Sc4Mo4B5C (P1)

This crystal was modelled from Sc2Mo2C3 (C2/m; itself a constructed crystal) by replacing 83.3% of the C by B in an ordered pattern.

We optimised the atoms and lattice with plane-wave r2SCAN in our DFT code. For comparison we relaxed it with the hybrid HSE06 (our DFT code) and PBEsol (our DFT code).

Computing times, on virtual CPUs of a shared AMD EPYC server
Method | k-points | One run
r2SCAN (our DFT code) | 7×6×7 | 2.4 min on 2 CPUs
r2SCAN (VASP) | 7×6×7 | not given
PBEsol (our DFT code) | 7×6×7 | 3.5 min on 1 CPU
OFR2 (VASP) | 7×6×7 | not given
r2SCAN+D3(BJ) (our DFT code) | 7×6×7 | 1.8 min on 2 CPUs
HSE06 (our DFT code) | 7×6×7 | 2.4 min on 8 CPUs
One run is the wall time to compute the 14-atom cell from scratch, at fixed geometry with those k-points, plus any analysis of its bands, orbitals and charges, which differs between methods.

The formation energy's elemental references include diamond-cubic C. HSE06 tends to make a metal's bands too wide and its moments too large, so a GGA is often nearer to measurement. The density of states is a broadened average over interpolated bands, and can be 20% or more from the value at the Fermi level itself.

The crystal is triclinic (P1). Its primitive cell in extended XYZ format, in Å:
14
Lattice="5.5416 1.6579 0.0722 -1.605 3.3188 5.3049 -1.604 -3.3162 5.3036" pbc="T T T"
B 5.52 1.643 0.094
B -1.599 0.017 5.294
B 1.673 -0.006 3.941
B 0.05 0.009 9.239
B 2.217 1.659 1.443
C 0.721 1.659 6.731
Sc 2.398 3.279 6.263
Sc 2.42 0.041 6.275
Sc -0.139 -1.666 4.388
Sc -0.07 1.667 4.485
Mo 1.056 -0.079 1.833
Mo -0.546 0.081 7.121
Mo 1.312 1.653 8.83
Mo 2.919 1.666 3.523

At 0 K, PBEsol finds no imaginary vibration at the zone centre. Its r2SCAN energy of mixing from Sc2Mo2C3 and Sc2Mo2B3 in the C2/m structure is +11 meV/atom.

Property | Method and value
Formation energy (eV/atom) | r2SCAN gives −0.310, HSE06 gives −0.285, PBEsol gives −0.259
Volume per atom (Å³) | r2SCAN gives 13.99, HSE06 gives 13.82, PBEsol gives 13.58
Density of states within 0.4 eV of E_F (states/eV per atom) | r2SCAN gives 0.44, HSE06 gives 0.34, PBEsol gives 0.48

It has no band gap in r2SCAN, and the states at the Fermi level are mainly Mo d and Sc d. It has none in HSE06 either.